Relaxed structures from a DFT study of N2H4 adsorbed on Si0.5Ge0.5(100)-(2×1), with one Cl on each dimer atom

They can include metastable forms and reference structures, such as a clean host or a free molecule. Learned potentials proposed many of the starting structures, and made any amorphous part.

A slab (Cl8Ge28H20N2Si28), relaxed in r2SCAN+rVV10 with the first 32 atoms held:
86
Lattice="11.0667 0 0 0 11.0667 0 0 0 28" pbc="T T F"
H 3.596 0.844 5.008
H 9.13 0.837 5.006
H 4.705 1.918 5.013
H 10.255 1.961 5.027
H 0.814 3.579 5.035
H 6.37 3.603 5.013
H 1.926 4.693 5.019
H 7.489 4.716 5.039
H 9.122 6.337 5.039
H 3.593 6.367 5
H 4.722 7.495 5.027
H 10.248 7.492 5.04
H 0.82 9.111 5.042
H 6.348 9.117 5.04
H 1.931 10.231 5.012
H 7.464 10.232 5.009
Ge 2.767 0 5.954
Ge 8.3 0 5.954
Si 0 2.767 5.954
Ge 5.533 2.767 5.954
Ge 2.767 5.533 5.954
Si 8.3 5.533 5.954
Si 0 8.3 5.954
Si 5.533 8.3 5.954
Si 1.383 1.383 7.337
Ge 6.917 1.383 7.337
Si 4.15 4.15 7.337
Ge 9.683 4.15 7.337
Si 1.383 6.917 7.337
Si 6.917 6.917 7.337
Ge 4.15 9.683 7.337
Ge 9.683 9.683 7.337
Si 2.724 2.806 8.672
Si 0.051 5.51 8.701
Ge 5.534 5.529 8.713
Ge 2.754 8.276 8.738
Si 8.257 8.302 8.676
Si 5.543 11.051 8.712
Ge 0.006 0.043 8.751
Ge 8.334 2.743 8.782
Ge 4.112 1.385 9.996
Ge 9.66 6.902 9.977
Si 1.372 4.127 10.135
Si 6.932 4.163 10.059
Si 1.402 9.705 10.056
Ge 6.903 9.662 10.149
Si 9.736 1.409 10.211
Ge 4.15 6.897 10.21
Ge 5.526 2.79 11.382
Si 8.268 5.555 11.358
Ge 11.042 8.335 11.353
Si 2.761 11.06 11.386
Si 0.048 2.768 11.587
Ge 2.714 5.489 11.631
Si 5.532 8.285 11.604
Ge 8.355 11.065 11.582
Ge 9.635 4.246 12.833
Si 6.977 6.863 12.837
Si 4.104 9.735 12.815
Si 1.455 1.306 12.87
Ge 6.848 1.396 12.889
Ge 1.234 6.97 12.922
Si 9.764 9.64 12.88
Ge 4.202 4.082 12.988
Ge 8.89 7.732 14.022
Si 5.074 0.371 14.079
Ge 7.758 3.318 14.079
Si 6.051 5.099 14.109
Ge 2.239 8.869 14.065
Si 0.479 10.6 14.071
Ge 3.348 2.097 14.165
Si 10.655 5.851 14.281
Cl 1.212 4.52 15.03
Cl 11.044 0.007 16.01
Cl 5.641 10.86 15.961
Cl 5.649 5.615 16.06
Cl 2.735 8.373 16.135
Cl 8.236 8.354 16.061
Cl 8.38 2.92 16.151
N 10.096 5.806 16.157
Cl 3.072 2.259 16.314
H 9.151 6.18 16.293
H 10.079 4.835 16.48
H 0.828 6.334 16.838
H 10.78 7.539 16.857
N 10.93 6.556 17.079

A slab (Cl8Ge28H20N2Si28), relaxed in r2SCAN+rVV10 with the first 32 atoms held:
86
Lattice="11.0667 0 0 0 11.0667 0 0 0 28" pbc="T T F"
H 3.596 0.844 5.008
H 9.13 0.837 5.006
H 4.705 1.918 5.013
H 10.255 1.961 5.027
H 0.814 3.579 5.035
H 6.37 3.603 5.013
H 1.926 4.693 5.019
H 7.489 4.716 5.039
H 9.122 6.337 5.039
H 3.593 6.367 5
H 4.722 7.495 5.027
H 10.248 7.492 5.04
H 0.82 9.111 5.042
H 6.348 9.117 5.04
H 1.931 10.231 5.012
H 7.464 10.232 5.009
Ge 2.767 0 5.954
Ge 8.3 0 5.954
Si 0 2.767 5.954
Ge 5.533 2.767 5.954
Ge 2.767 5.533 5.954
Si 8.3 5.533 5.954
Si 0 8.3 5.954
Si 5.533 8.3 5.954
Si 1.383 1.383 7.337
Ge 6.917 1.383 7.337
Si 4.15 4.15 7.337
Ge 9.683 4.15 7.337
Si 1.383 6.917 7.337
Si 6.917 6.917 7.337
Ge 4.15 9.683 7.337
Ge 9.683 9.683 7.337
Si 2.727 2.804 8.667
Si 0.045 5.518 8.697
Ge 5.54 5.531 8.718
Ge 2.759 8.275 8.739
Si 8.253 8.301 8.678
Si 5.54 11.051 8.712
Ge 0.003 0.043 8.755
Ge 8.329 2.745 8.781
Ge 4.115 1.391 9.998
Ge 9.645 6.893 9.984
Si 1.373 4.131 10.113
Si 6.94 4.168 10.068
Si 1.409 9.706 10.055
Si 9.713 1.396 10.211
Ge 4.177 6.923 10.217
Ge 6.89 9.653 10.151
Ge 11.045 8.328 11.343
Ge 5.551 2.773 11.379
Si 8.284 5.538 11.39
Si 2.779 11.049 11.386
Si 0.036 2.778 11.543
Ge 2.755 5.474 11.597
Ge 8.315 11.053 11.591
Si 5.553 8.29 11.659
Si 1.433 1.319 12.797
Ge 9.64 4.196 12.85
Ge 6.852 1.416 12.925
Si 6.99 6.821 12.896
Ge 1.279 6.956 12.888
Si 9.752 9.632 12.867
Si 4.108 9.757 12.883
Ge 4.261 4.087 12.971
H 4.019 6.89 14.011
Ge 2.144 8.937 14.047
Si 0.421 10.67 14.033
Si 5.02 0.458 14.124
Ge 3.265 2.179 14.101
Ge 7.725 3.349 14.125
Si 10.556 6.001 14.12
Ge 8.856 7.771 14.079
Si 5.94 5.213 14.323
N 4.598 6.669 14.824
N 5.288 7.875 15.19
H 3.964 6.35 15.563
H 4.655 8.447 15.748
H 6.062 7.609 15.799
Cl 11.052 0.098 15.968
Cl 8.511 2.584 16.011
Cl 11.049 5.506 16.048
Cl 5.478 0.001 16.08
Cl 2.732 2.737 16.131
Cl 8.423 8.321 16.148
Cl 2.369 8.524 16.21
Cl 6.204 5.084 16.418

A slab (Cl8Ge28H20N2Si28), relaxed in r2SCAN+rVV10 with the first 32 atoms held:
86
Lattice="11.0667 0 0 0 11.0667 0 0 0 28" pbc="T T F"
H 3.596 0.844 5.008
H 9.13 0.837 5.006
H 4.705 1.918 5.013
H 10.255 1.961 5.027
H 0.814 3.579 5.035
H 6.37 3.603 5.013
H 1.926 4.693 5.019
H 7.489 4.716 5.039
H 9.122 6.337 5.039
H 3.593 6.367 5
H 4.722 7.495 5.027
H 10.248 7.492 5.04
H 0.82 9.111 5.042
H 6.348 9.117 5.04
H 1.931 10.231 5.012
H 7.464 10.232 5.009
Ge 2.767 0 5.954
Ge 8.3 0 5.954
Si 0 2.767 5.954
Ge 5.533 2.767 5.954
Ge 2.767 5.533 5.954
Si 8.3 5.533 5.954
Si 0 8.3 5.954
Si 5.533 8.3 5.954
Si 1.383 1.383 7.337
Ge 6.917 1.383 7.337
Si 4.15 4.15 7.337
Ge 9.683 4.15 7.337
Si 1.383 6.917 7.337
Si 6.917 6.917 7.337
Ge 4.15 9.683 7.337
Ge 9.683 9.683 7.337
Si 2.727 2.8 8.662
Si 0.042 5.524 8.703
Ge 5.539 5.533 8.711
Ge 2.737 8.293 8.744
Si 8.267 8.294 8.68
Si 5.551 11.049 8.711
Ge 0.01 0.032 8.756
Ge 8.335 2.733 8.777
Ge 4.117 1.385 9.986
Si 6.936 4.157 10.048
Ge 9.694 6.942 10.011
Si 1.361 4.116 10.106
Si 1.365 9.681 10.096
Ge 6.93 9.674 10.149
Si 9.707 1.37 10.209
Ge 4.168 6.932 10.192
Si 8.302 5.534 11.331
Ge 5.535 2.784 11.37
Si 2.769 11.05 11.363
Si 0.031 2.732 11.54
Ge 2.716 5.506 11.55
Ge 10.915 8.468 11.484
Si 5.553 8.324 11.605
Ge 8.336 11.057 11.649
Si 1.428 1.279 12.816
Ge 9.641 4.184 12.819
Si 6.976 6.831 12.793
Ge 1.267 6.984 12.823
Si 4.115 9.768 12.835
Ge 6.805 1.409 12.946
Ge 4.191 4.122 12.901
Si 9.607 9.789 13.276
Ge 8.862 7.655 14.043
Ge 2.28 8.815 14.048
Si 4.955 0.47 14.136
Ge 3.241 2.22 14.081
Ge 7.741 3.332 14.118
Si 6.035 5.099 14.059
Si 10.604 5.957 14.075
Si 0.582 10.581 14.143
Cl 8.379 10.765 15.022
Cl 11.061 5.449 16.031
Cl 5.643 5.738 15.999
N 8.339 7.864 16.008
H 7.61 8.582 16.038
Cl 0.492 0.06 16.135
Cl 2.751 2.841 16.102
Cl 2.774 8.225 16.087
Cl 5.21 11.046 16.118
Cl 8.233 3.057 16.214
H 7.924 7.004 16.371
H 9.62 9.238 16.645
H 10.165 7.69 16.795
N 9.359 8.296 16.934

A slab (Cl8Ge28H20N2Si28), relaxed in r2SCAN+rVV10 with the first 32 atoms held:
86
Lattice="11.0667 0 0 0 11.0667 0 0 0 28" pbc="T T F"
H 3.596 0.844 5.008
H 9.13 0.837 5.006
H 4.705 1.918 5.013
H 10.255 1.961 5.027
H 0.814 3.579 5.035
H 6.37 3.603 5.013
H 1.926 4.693 5.019
H 7.489 4.716 5.039
H 9.122 6.337 5.039
H 3.593 6.367 5
H 4.722 7.495 5.027
H 10.248 7.492 5.04
H 0.82 9.111 5.042
H 6.348 9.117 5.04
H 1.931 10.231 5.012
H 7.464 10.232 5.009
Ge 2.767 0 5.954
Ge 8.3 0 5.954
Si 0 2.767 5.954
Ge 5.533 2.767 5.954
Ge 2.767 5.533 5.954
Si 8.3 5.533 5.954
Si 0 8.3 5.954
Si 5.533 8.3 5.954
Si 1.383 1.383 7.337
Ge 6.917 1.383 7.337
Si 4.15 4.15 7.337
Ge 9.683 4.15 7.337
Si 1.383 6.917 7.337
Si 6.917 6.917 7.337
Ge 4.15 9.683 7.337
Ge 9.683 9.683 7.337
Si 2.728 2.805 8.667
Si 0.051 5.512 8.696
Ge 5.538 5.53 8.719
Ge 2.755 8.274 8.734
Si 8.257 8.305 8.68
Si 5.546 11.051 8.709
Ge 11.062 0.046 8.755
Ge 8.328 2.744 8.782
Ge 4.118 1.386 9.99
Ge 9.662 6.9 9.976
Si 1.395 9.697 10.044
Si 1.371 4.124 10.121
Si 6.934 4.161 10.071
Si 9.709 1.402 10.22
Ge 4.165 6.917 10.214
Ge 6.903 9.67 10.157
Ge 5.537 2.772 11.39
Si 8.287 5.548 11.365
Ge 11.053 8.321 11.357
Si 2.76 11.05 11.352
Ge 8.324 0.002 11.626
Si 0.041 2.762 11.561
Ge 2.737 5.479 11.601
Si 5.533 8.315 11.626
Si 1.451 1.292 12.807
Ge 9.667 4.238 12.846
Si 6.977 6.858 12.833
Si 4.099 9.79 12.827
Ge 1.3 6.964 12.907
Si 9.772 9.633 12.885
Ge 6.817 1.417 12.967
Ge 4.22 4.083 12.969
Ge 7.787 3.338 14.126
Si 6.054 5.112 14.116
Si 10.553 6.048 14.136
Ge 8.822 7.783 14.08
Ge 2.251 8.882 14.071
Si 0.485 10.606 14.058
Si 5.017 0.411 14.186
Ge 3.251 2.171 14.161
Cl 2.201 2.869 15.94
Cl 5.646 10.571 15.9
Cl 11.05 0.014 15.99
Cl 5.587 5.786 16.006
Cl 8.49 2.885 16.136
Cl 10.983 5.627 16.09
Cl 8.348 8.269 16.135
Cl 2.716 8.401 16.133
N 5.183 2.507 16.799
H 4.842 3.462 16.835
H 6.189 2.54 16.916
H 3.775 1.35 17.59
N 4.664 1.731 17.892
H 4.464 2.335 18.684
